Relaxed point defects in Sc3TiN4 (Cmmm)

Each is one defect in a periodic cell, named by the atoms that it adds and removes. Nearby atoms may have rearranged, and its site needn't be the most stable one. Unless it was free, the lattice is the bulk crystal's, which may come from another functional.

One interstitial F atom (FN32Sc24Ti8), relaxed in r2SCAN with the lattice free:
65
Lattice="-6.3023 0 -6.2772 0 -8.8876 6.2772 0 -17.7752 25.109" pbc="T T T"
N -6.289 -2.465 -3.309
N -4.763 -4.429 -1.572
Sc -4.671 -2.254 -1.572
N -6.289 -6.622 0.001
Sc -1.566 -2.23 1.549
Sc -4.709 -6.657 1.558
Sc -6.289 -8.804 3.044
N -3.117 -6.695 3.129
Sc -3.146 -4.449 3.132
Ti -3.121 -8.859 3.176
F -6.289 -9.925 4.705
N -1.591 -8.878 4.705
N -4.39 -8.763 4.705
Sc -4.687 -6.653 4.705
Sc -1.537 -6.635 4.705
N -1.514 -4.429 4.705
Ti -3.121 -8.859 6.234
Ti -6.289 -13.293 6.341
N -3.14 -11.063 6.262
N -3.117 -6.695 6.281
N -6.289 -11.352 6.442
N -4.672 -8.877 7.828
Sc -1.568 -6.657 7.835
N -4.768 -13.343 7.859
Sc -4.711 -11.118 7.861
N -1.604 -8.877 7.859
N -6.289 -15.512 9.414
Ti -6.289 -13.332 9.447
N -6.289 -11.172 9.431
N -3.137 -11.063 9.425
N -4.775 -13.332 10.982
Sc -4.724 -11.112 10.982
Sc -1.605 -11.142 10.982
Ti -6.289 -13.332 12.517
Sc -6.289 -17.692 12.642
N -6.289 -15.512 12.551
Sc -3.146 -13.337 12.555
Sc -4.709 -15.544 14.129
N -1.509 -13.343 14.136
Sc -1.566 -11.118 14.138
Sc -6.289 -17.775 15.702
Ti -3.156 -17.746 15.73
N -3.159 -15.582 15.683
Sc -3.131 -13.337 15.686
N -4.685 -17.765 17.259
N -1.886 -17.65 17.259
Sc -1.59 -15.54 17.259
N -1.502 -13.332 17.259
N -6.289 -20.06 18.81
N -3.137 -19.95 18.817
Sc -6.289 -17.775 18.816
Ti -3.156 -17.746 18.789
N -3.159 -15.582 18.835
N -4.768 -22.231 20.382
Sc -4.711 -20.005 20.38
N -4.672 -17.765 20.414
N -1.604 -17.765 20.382
Ti -6.289 -22.18 21.901
N -6.289 -24.397 21.964
N -3.14 -19.95 21.979
Sc -4.74 -24.411 23.537
Sc -1.553 -19.999 23.537
Sc -3.131 -22.225 25.109
Sc -1.568 -24.432 26.684
N -1.509 -22.231 26.66
